Relaxed point defects in NC4Zr5 (I4/m)

Each is one defect in a periodic cell, named by the atoms that it adds and removes. Nearby atoms may have rearranged, and its site needn't be the most stable one. Unless it was free, the lattice is the bulk crystal's, which may come from another functional.

Cu in place of one Zr atom (C32CuN8Zr39, net moment 1 μB), relaxed in r2SCAN:
80
Lattice="-7.4132 7.4132 0 7.4132 0 9.3703 14.8265 14.8265 18.7405" pbc="T T T"
Zr -1.49 4.441 2.344
C -5.187 8.152 2.344
C 1.488 2.957 4.682
Zr 0.746 5.18 4.676
Zr -2.232 6.672 4.676
C -2.972 8.911 4.683
Zr 4.45 1.483 7.021
N 3.71 3.708 7.029
C 0.741 5.193 7.015
Zr 2.969 5.933 7.021
Zr 0.003 7.415 6.996
C 2.225 8.153 7.015
C -0.735 9.637 7.015
Zr -1.479 11.862 7.037
N 0.003 7.415 9.192
Zr 6.682 2.188 9.373
C 5.921 4.44 9.375
C 2.958 5.931 9.376
Zr 5.181 6.672 9.381
N 7.416 7.415 9.394
Zr 2.189 8.149 9.373
C 4.441 8.911 9.375
C 1.488 10.37 9.376
Zr 3.71 11.122 9.382
Zr 0.746 12.593 9.381
Zr 8.863 2.916 11.714
C 8.159 5.199 11.714
C 5.2 6.672 11.714
Zr 7.416 7.415 11.714
Zr 4.442 8.908 11.714
C 6.674 9.631 11.714
N 3.71 11.121 11.714
Zr 5.97 11.914 11.714
Zr 2.977 13.335 11.714
C 2.22 15.571 11.714
N 7.416 7.415 14.034
Zr 9.652 8.158 14.047
Zr 6.673 9.65 14.047
Zr 3.71 11.122 14.046
C 10.392 5.919 14.053
C 8.912 10.39 14.053
C 5.932 11.873 14.052
Zr 8.151 12.642 14.055
Zr 5.23 14.094 14.055
C 4.461 16.313 14.052
N 7.416 14.828 14.236
C 12.607 6.677 16.413
Zr 11.864 8.897 16.407
Zr 8.898 10.381 16.391
N 11.123 11.122 16.399
C 8.154 12.606 16.412
Zr 10.382 13.347 16.407
Zr 7.416 14.828 16.432
C 9.639 15.566 16.413
C 6.678 17.05 16.412
Zr 5.935 19.275 16.391
C 13.345 11.873 18.746
C 10.392 13.333 18.745
Zr 12.643 14.094 18.743
C 11.875 16.313 18.746
C 8.912 17.803 18.745
Zr 8.15 20.055 18.743
Zr 14.087 9.65 18.752
Zr 9.652 15.571 18.752
Zr 11.123 18.535 18.752
Zr 16.323 10.389 21.084
C 15.567 12.604 21.084
C 12.605 14.091 21.084
Cu 14.832 14.826 21.086
Zr 11.915 16.274 21.084
C 14.092 17.052 21.084
N 11.123 18.535 21.084
Zr 10.331 20.795 21.084
C 17.785 13.344 23.422
Zr 17.016 15.562 23.425
Zr 14.095 17.015 23.425
Zr 11.123 18.535 23.416
C 13.334 19.266 23.423
C 20.021 14.09 25.756
Zr 16.311 17.794 25.777

Cu in place of one C atom (C31CuN8Zr40), relaxed in r2SCAN:
80
Lattice="-7.4132 7.4132 0 7.4132 0 9.3703 14.8265 14.8265 18.7405" pbc="T T T"
Zr -3.717 3.719 0.001
Zr -1.464 4.452 2.338
C -5.196 8.149 2.351
C 1.495 2.97 4.694
Zr 0.74 5.21 4.699
Zr -2.225 6.668 4.685
C -2.965 8.903 4.691
Zr -3.686 11.131 4.705
Zr 4.443 1.477 7.007
N 3.707 3.706 7.026
C 0.742 5.198 7.027
Zr 2.968 5.92 7.009
Zr 0.006 7.425 7.033
C 2.217 8.149 7.022
C -0.737 9.626 7.019
Zr -1.464 11.865 7.035
Zr 6.523 2.18 9.371
C 5.919 4.443 9.371
C 2.975 5.92 9.371
Zr 5.186 6.67 9.371
Zr 2.271 8.004 9.371
C 4.445 8.907 9.371
Cu 1.481 10.397 9.371
Zr 0.695 12.787 9.371
C 8.152 5.204 11.723
C 5.203 6.679 11.719
Zr 7.413 7.425 11.748
Zr 4.444 8.896 11.708
C 6.682 9.632 11.716
N 3.725 11.126 11.731
Zr 5.946 11.866 11.736
Zr 2.963 13.34 11.709
C 2.217 15.568 11.716
Zr 8.902 2.967 11.882
Zr 9.654 8.141 14.043
Zr 6.654 9.632 14.045
C 8.908 10.383 14.049
Zr 8.153 12.623 14.044
C 10.391 5.924 14.061
N 7.411 7.412 14.051
C 5.923 11.861 14.053
Zr 5.188 14.081 14.058
N 7.412 14.825 14.062
C 4.448 16.316 14.052
Zr 8.902 10.381 16.231
C 12.616 6.679 16.394
Zr 11.857 8.896 16.405
N 11.138 11.126 16.383
C 8.152 12.617 16.39
Zr 10.376 13.34 16.404
Zr 7.413 14.838 16.365
C 9.631 15.568 16.397
C 6.681 17.045 16.397
Zr 5.946 19.279 16.377
N 14.822 7.426 18.742
Zr 14.103 9.619 18.742
Zr 11.273 11.167 18.742
C 13.346 11.861 18.742
C 10.387 13.337 18.742
Zr 12.606 14.084 18.742
N 14.825 14.817 18.742
Zr 9.651 15.588 18.742
C 11.855 16.318 18.742
C 8.907 17.798 18.742
Zr 8.152 19.998 18.742
Zr 16.309 10.373 21.077
C 15.569 12.612 21.086
C 12.615 14.092 21.087
Zr 14.832 14.838 21.08
Zr 11.856 16.304 21.106
C 14.089 17.039 21.094
N 11.12 18.532 21.087
Zr 10.381 20.747 21.105
C 17.804 13.337 23.422
Zr 17.068 15.554 23.44
Zr 14.067 17.045 23.438
Zr 11.141 18.544 23.408
C 13.336 19.274 23.431
C 20.028 14.092 25.766
Zr 16.309 17.786 25.776

Cu in place of one N atom (C32CuN7Zr40), relaxed in r2SCAN:
80
Lattice="-7.4132 7.4132 0 7.4132 0 9.3703 14.8265 14.8265 18.7405" pbc="T T T"
Zr -1.481 4.464 2.367
C -5.182 8.156 2.359
C 1.5 2.972 4.689
Zr 0.758 5.167 4.674
Zr -2.245 6.66 4.674
C -2.967 8.912 4.684
Zr 0.003 7.415 6.83
Zr 4.465 1.48 7.036
N 3.71 3.708 7.022
C 0.743 5.187 7.014
Zr 2.954 5.937 7.036
C 2.231 8.155 7.014
C -0.738 9.643 7.014
Zr -1.481 11.877 7.005
Zr 6.626 2.382 9.371
Zr 3.71 3.708 9.371
C 5.917 4.459 9.371
C 2.983 5.917 9.371
Zr 5.209 6.665 9.371
Cu 0.002 7.415 9.371
Zr 2.383 8.205 9.371
C 4.46 8.914 9.372
C 1.501 10.396 9.371
Zr 0.754 12.621 9.371
Zr 8.894 2.953 11.706
C 8.15 5.202 11.715
C 5.204 6.682 11.715
Zr 7.417 7.415 11.712
Zr 4.465 8.899 11.737
C 6.683 9.628 11.715
N 3.71 11.121 11.721
Zr 5.938 11.877 11.707
Zr 2.954 13.344 11.738
C 2.216 15.561 11.715
N 7.416 7.415 14.042
Zr 9.664 8.17 14.044
Zr 6.661 9.663 14.044
C 10.387 5.918 14.054
C 8.913 10.385 14.054
Zr 3.71 11.122 14.056
C 5.919 11.858 14.059
Zr 8.172 12.58 14.069
Zr 5.169 14.073 14.069
N 7.416 14.828 14.072
C 4.446 16.325 14.059
C 12.617 6.682 16.398
Zr 11.878 8.899 16.376
Zr 8.894 10.366 16.407
N 11.123 11.121 16.393
C 8.15 12.615 16.398
Zr 10.368 13.344 16.375
Zr 7.417 14.828 16.401
C 9.629 15.561 16.398
C 6.683 17.041 16.398
Zr 5.938 19.29 16.407
Zr 14.08 9.622 18.742
Zr 11.123 11.122 18.742
C 13.332 11.848 18.741
C 10.373 13.329 18.742
Zr 12.45 14.039 18.741
N 7.417 14.828 18.742
Zr 9.624 15.579 18.742
C 11.849 16.326 18.742
C 8.916 17.785 18.742
Zr 8.206 19.862 18.742
Zr 16.314 10.366 21.108
C 15.57 12.6 21.099
C 12.601 14.088 21.099
Zr 11.878 16.306 21.077
C 14.089 17.056 21.099
N 11.123 18.535 21.091
Zr 10.367 20.764 21.077
Zr 14.83 14.828 21.282
C 17.8 13.331 23.429
Zr 17.077 15.583 23.439
Zr 14.074 17.076 23.439
Zr 11.123 18.535 23.427
C 13.332 19.271 23.424
Zr 16.314 17.78 25.746
C 20.015 14.088 25.754
